Relaxed crystal structures

Mg2Ga2PN5 (Imm2), relaxed in r2SCAN+rVV10:
{"group": "Imm2", "cell": {"a": 3.054, "b": 15.548, "c": 4.671}, "sites": [["Mg", "4d", 0, 0.3996, 0], ["Ga", "4d", 0, 0.1998, 0.0065], ["P", "2a", 0, 0, 0.9768], ["N", "2b", 0, 0.5, 0.6908], ["N", "4d", 0, 0.0871, 0.7897], ["N", "4d", 0, 0.295, 0.7473]]}

Mg2Ga2PN5 (Cmc21), relaxed in r2SCAN+rVV10:
{"group": "Cmc2_1", "cell": {"a": 15.726, "b": 5.623, "c": 5.015}, "sites": [["P", "4a", 0, 0.1585, 0.5], ["Mg", "8b", 0.0986, 0.3317, 0.0037], ["Ga", "8b", 0.1999, 0.1582, 0.5177], ["N", "4a", 0, 0.1091, 0.8418], ["N", "8b", 0.0854, 0.3063, 0.4234], ["N", "8b", 0.2051, 0.1621, 0.8961]]}

Mg2Ga2PN5 (P21), relaxed in r2SCAN+rVV10:
{"group": "P2_1", "cell": {"a": 8.314, "b": 5.103, "c": 5.501, "beta": 109.05}, "sites": [["P", "2a", 0.8013, 0, 0.076], ["Mg", "2a", -0.0027, -0.0108, 0.6691], ["Ga", "2a", 0.1959, -0.0077, 0.2438], ["Mg", "2a", 0.4045, -0.0103, 0.8657], ["Ga", "2a", 0.603, 0.003, 0.4777], ["N", "2a", 0.799, 0.3214, 0.0645], ["N", "2a", 0.0202, 0.3984, 0.7054], ["N", "2a", 0.2094, 0.3772, 0.2143], ["N", "2a", 0.3638, 0.3942, 0.8474], ["N", "2a", 0.6061, 0.3776, 0.4921]]}

Mg2Ga2PN5 (Pc), relaxed in r2SCAN+rVV10:
{"group": "Pn", "cell": {"a": 6.422, "b": 26.972, "c": 5.093, "beta": 90.15}, "sites": [["Ga", "2a", 0.248, 0.9646, 0.997], ["Mg", "2a", 0.7531, 0.9656, 0.9914], ["N", "2a", 0.2126, 0.0339, 0.8996], ["N", "2a", 0.7865, 0.0383, 0.8766], ["P", "2a", -0.0005, 0.0637, -0.0006], ["Mg", "2a", 0.4993, 0.0687, 0.9894], ["N", "2a", 0.0107, 0.1224, 0.9013], ["N", "2a", 0.4892, 0.1385, 0.823], ["Ga", "2a", 0.2473, 0.1635, 0.9969], ["Mg", "2a", 0.754, 0.1651, 0.9905], ["N", "2a", 0.212, 0.2327, 0.8996], ["N", "2a", 0.7883, 0.2379, 0.8752], ["P", "2a", 0.0012, 0.2633, -0.0002], ["Mg", "2a", 0.499, 0.2662, 0.9902], ["N", "2a", 0.016, 0.3224, 0.9061], ["N", "2a", 0.4911, 0.3343, 0.8251], ["Ga", "2a", 0.258, 0.3632, 0.9966], ["Mg", "2a", 0.7497, 0.3634, 0.9963], ["N", "2a", 0.247, 0.4317, 0.8855], ["N", "2a", 0.7477, 0.4351, 0.8843], ["Ga", "2a", -0.0036, 0.4656, 1.0039], ["Ga", "2a", 0.5007, 0.4672, 1.004], ["N", "2a", -0.0005, 0.5334, 0.8839], ["N", "2a", 0.4988, 0.5372, 0.8849], ["Ga", "2a", 0.2431, 0.5679, 1.0103], ["Ga", "2a", 0.7556, 0.5678, 1.0044], ["N", "2a", 0.2181, 0.6378, 0.9046], ["N", "2a", 0.7885, 0.638, 0.8829], ["P", "2a", 0.0048, 0.6662, 0.0045], ["Mg", "2a", 0.5019, 0.6708, 0.9929], ["N", "2a", 0.0064, 0.7244, 0.8982], ["N", "2a", 0.489, 0.7401, 0.8233], ["Ga", "2a", 0.2466, 0.7651, 0.9959], ["Mg", "2a", 0.7517, 0.7671, 0.9925], ["N", "2a", 0.2117, 0.8345, 0.8988], ["N", "2a", 0.7859, 0.8395, 0.8764], ["P", "2a", -0.0005, 0.8647, -0.0008], ["Mg", "2a", 0.498, 0.8695, 0.989], ["N", "2a", 0.0115, 0.9234, 0.902], ["N", "2a", 0.4887, 0.9392, 0.8229]]}

Mg2Ga2PN5 (Cm), relaxed in r2SCAN+rVV10:
{"group": "Cm", "cell": {"a": 5.553, "b": 9.61, "c": 24.728, "beta": 89.58}, "sites": [["P", "2a", 0.163, 0, 0], ["Mg", "4b", 0.1781, 0.3372, 0.0015], ["N", "2a", 0.1391, 0, 0.069], ["N", "4b", 0.2165, 0.358, 0.0846], ["P", "2a", 0.8588, 0, 0.0991], ["Mg", "4b", 0.8533, 0.3369, 0.1001], ["N", "2a", 0.9066, 0, 0.1669], ["N", "4b", 0.8215, 0.3586, 0.1825], ["P", "2a", 0.1796, 0, 0.1975], ["Mg", "4b", 0.1846, 0.337, 0.1967], ["N", "2a", 0.1271, 0, 0.2648], ["N", "4b", 0.211, 0.3587, 0.2797], ["P", "2a", 0.8521, 0, 0.2952], ["Mg", "4b", 0.8466, 0.3371, 0.294], ["N", "2a", 0.8993, 0, 0.3624], ["N", "4b", 0.8127, 0.3591, 0.3768], ["P", "2a", 0.1722, 0, 0.3932], ["Mg", "4b", 0.1765, 0.3367, 0.3897], ["N", "2a", 0.1235, 0, 0.4616], ["N", "4b", 0.2079, 0.359, 0.4709], ["P", "2a", 0.8376, 0, 0.4889], ["Mg", "4b", 0.8485, 0.3328, 0.4869], ["N", "2a", 0.8609, 0, 0.5595], ["N", "4b", 0.852, 0.335, 0.5697], ["Ga", "2a", 0.1908, 0, 0.5913], ["Ga", "4b", 0.1846, 0.3312, 0.5887], ["N", "2a", 0.1795, 0, 0.6714], ["N", "4b", 0.1864, 0.3357, 0.6694], ["Ga", "2a", 0.8474, 0, 0.695], ["Ga", "4b", 0.8514, 0.332, 0.6922], ["N", "2a", 0.8448, 0, 0.7751], ["N", "4b", 0.8491, 0.3318, 0.773], ["Ga", "2a", 0.1829, 0, 0.7948], ["Ga", "4b", 0.1788, 0.3321, 0.7979], ["N", "2a", 0.1815, 0, 0.8734], ["N", "4b", 0.1761, 0.3321, 0.8797], ["Ga", "2a", 0.853, 0, 0.8985], ["Ga", "4b", 0.839, 0.3379, 0.9017], ["N", "2a", 0.8896, 0, 0.9764], ["N", "4b", 0.8145, 0.3584, 0.9825]]}

Mg2Ga2PN5 (P1), relaxed in r2SCAN+rVV10:
{"group": "P1", "cell": {"a": 6.421, "b": 13.572, "c": 5.096, "alpha": 90.03, "beta": 90.17, "gamma": 83.26}, "sites": [["Ga", "1a", 0.266, 0.929, 0.997], ["Mg", "1a", 0.7701, 0.9333, 0.9933], ["N", "1a", 0.1974, 0.0679, 0.9003], ["N", "1a", 0.7703, 0.0782, 0.8764], ["P", "1a", 0.9707, 0.1288, 0.0011], ["Mg", "1a", 0.4682, 0.1359, 0.9914], ["N", "1a", 0.9551, 0.247, 0.9078], ["N", "1a", 0.4279, 0.2728, 0.8266], ["Ga", "1a", 0.1776, 0.3271, 0.9985], ["Mg", "1a", 0.6707, 0.3334, 0.9959], ["N", "1a", 0.1294, 0.463, 0.8852], ["N", "1a", 0.6319, 0.48, 0.8833], ["Ga", "1a", 0.3612, 0.5348, 0.0095], ["Ga", "1a", 0.8711, 0.536, 0.0041], ["N", "1a", 0.298, 0.6745, 0.9045], ["N", "1a", 0.871, 0.6757, 0.883], ["P", "1a", 0.0721, 0.7318, 0.005], ["Mg", "1a", 0.5673, 0.7396, 0.993], ["N", "1a", 0.0457, 0.8482, 0.8994], ["N", "1a", 0.5208, 0.8788, 0.8241], ["Ga", "1a", 0.7301, 0.0725, 0.4975], ["Mg", "1a", 0.2387, 0.0677, 0.4927], ["N", "1a", 0.729, 0.934, 0.4001], ["N", "1a", 0.3087, 0.9223, 0.3762], ["P", "1a", 0.5348, 0.8719, 0.5007], ["Mg", "1a", 0.0321, 0.8667, 0.4913], ["N", "1a", 0.5797, 0.7537, 0.4064], ["N", "1a", 0.0574, 0.7303, 0.3256], ["Ga", "1a", 0.8408, 0.671, 0.4974], ["Mg", "1a", 0.3318, 0.6743, 0.4977], ["N", "1a", 0.867, 0.5317, 0.3856], ["N", "1a", 0.3673, 0.5323, 0.3832], ["Ga", "1a", 0.6261, 0.4682, 0.5087], ["Ga", "1a", 0.1418, 0.467, 0.505], ["N", "1a", 0.6406, 0.3275, 0.406], ["N", "1a", 0.2084, 0.3255, 0.3842], ["P", "1a", 0.4403, 0.2708, 0.5055], ["Mg", "1a", 0.9392, 0.26, 0.4944], ["N", "1a", 0.4706, 0.1543, 0.3999], ["N", "1a", 0.9614, 0.1212, 0.3245]]}

Mg2Ga2PN5 (Pca21), relaxed in r2SCAN+rVV10:
{"group": "Pca2_1", "cell": {"a": 11.145, "b": 15.495, "c": 5.104}, "sites": [["Mg", "4a", 0.168, 0.8956, 0.493], ["Ga", "4a", 0.0801, -0.0019, 0.0025], ["Ga", "4a", 0.1623, 0.1007, 0.4995], ["Ga", "4a", 0.0798, 0.2042, -0.0044], ["Mg", "4a", 0.1661, 0.3044, 0.4951], ["P", "4a", 0.0798, 0.4019, 0.0045], ["Mg", "4a", 0.165, 0.4976, 0.4966], ["Ga", "4a", 0.0738, 0.5996, 0.0028], ["Mg", "4a", 0.1641, 0.7031, 0.4927], ["P", "4a", 0.0791, 0.7992, 0.0025], ["N", "4a", 0.1526, 0.8849, 0.8976], ["N", "4a", 0.0816, 0.002, 0.3766], ["N", "4a", 0.1713, 0.1036, 0.8809], ["N", "4a", 0.0625, 0.2001, 0.3801], ["N", "4a", 0.155, 0.3148, 0.9022], ["N", "4a", 0.0751, 0.4007, 0.3244], ["N", "4a", 0.1543, 0.4906, 0.9058], ["N", "4a", 0.0586, 0.5995, 0.3838], ["N", "4a", 0.1523, 0.7099, 0.9041], ["N", "4a", 0.071, 0.8001, 0.3224]]}

Mg2Ga2PN5 (Pna21), relaxed in r2SCAN+rVV10:
{"group": "Pna2_1", "cell": {"a": 5.584, "b": 15.722, "c": 5.015}, "sites": [["Mg", "4a", 0.1701, 0.0007, 0], ["Mg", "4a", 0.1724, 0.201, 0.001], ["Ga", "4a", 0.1506, 0.598, 0.0077], ["Ga", "4a", 0.1641, 0.8006, 0.005], ["P", "4a", 0.1685, 0.4008, 0.0043], ["N", "4a", 0.1086, 0.6, 0.3945], ["N", "4a", 0.164, 0.395, 0.3386], ["N", "4a", 0.1695, 0.1971, 0.4149], ["N", "4a", 0.1822, 0.8185, 0.3915], ["N", "4a", 0.1927, 0.9902, 0.4174]]}

Mg2Ga2PN5 (Cc), relaxed in r2SCAN+rVV10:
{"group": "Cc", "cell": {"a": 6.421, "b": 53.95, "c": 5.092, "beta": 90.15}, "sites": [["Ga", "4a", 0.248, 0.2323, 0.997], ["Mg", "4a", 0.7531, 0.2328, 0.9914], ["N", "4a", 0.2126, 0.267, 0.8996], ["N", "4a", 0.7865, 0.2692, 0.8766], ["P", "4a", -0.0005, 0.2819, -0.0006], ["Mg", "4a", 0.4992, 0.2843, 0.9893], ["N", "4a", 0.0108, 0.3112, 0.9014], ["N", "4a", 0.4892, 0.3192, 0.823], ["Ga", "4a", 0.2474, 0.3318, 0.997], ["Mg", "4a", 0.7539, 0.3325, 0.9907], ["N", "4a", 0.2123, 0.3664, 0.8998], ["N", "4a", 0.7881, 0.3689, 0.8754], ["P", "4a", 0.001, 0.3816, -0.0002], ["Mg", "4a", 0.4994, 0.3832, 0.9901], ["N", "4a", 0.0151, 0.4111, 0.9054], ["N", "4a", 0.4914, 0.4174, 0.8251], ["Ga", "4a", 0.2561, 0.4315, 0.9964], ["Mg", "4a", 0.751, 0.4319, 0.9952], ["N", "4a", 0.2438, 0.4657, 0.8852], ["N", "4a", 0.7514, 0.4678, 0.8831], ["Ga", "4a", 0.9976, 0.4837, 0.003], ["Ga", "4a", 0.4992, 0.4827, 0.0034], ["N", "4a", -0.0052, 0.0167, 0.8831], ["N", "4a", 0.5015, 0.0185, 0.884], ["Ga", "4a", 0.2427, 0.0336, 0.0087], ["Ga", "4a", 0.7545, 0.0342, 0.0047], ["N", "4a", 0.2174, 0.0686, 0.9038], ["N", "4a", 0.7877, 0.0692, 0.8825], ["P", "4a", 0.0048, 0.083, 0.0042], ["Mg", "4a", 0.5006, 0.0854, 0.9925], ["N", "4a", 0.0073, 0.1121, 0.8986], ["N", "4a", 0.489, 0.1201, 0.8234], ["Ga", "4a", 0.2468, 0.1326, 0.9961], ["Mg", "4a", 0.7522, 0.1335, 0.9924], ["N", "4a", 0.2118, 0.1673, 0.8989], ["N", "4a", 0.786, 0.1697, 0.8765], ["P", "4a", -0.0005, 0.1823, -0.0007], ["Mg", "4a", 0.4982, 0.1848, 0.9891], ["N", "4a", 0.0115, 0.2117, 0.9019], ["N", "4a", 0.4888, 0.2196, 0.823]]}
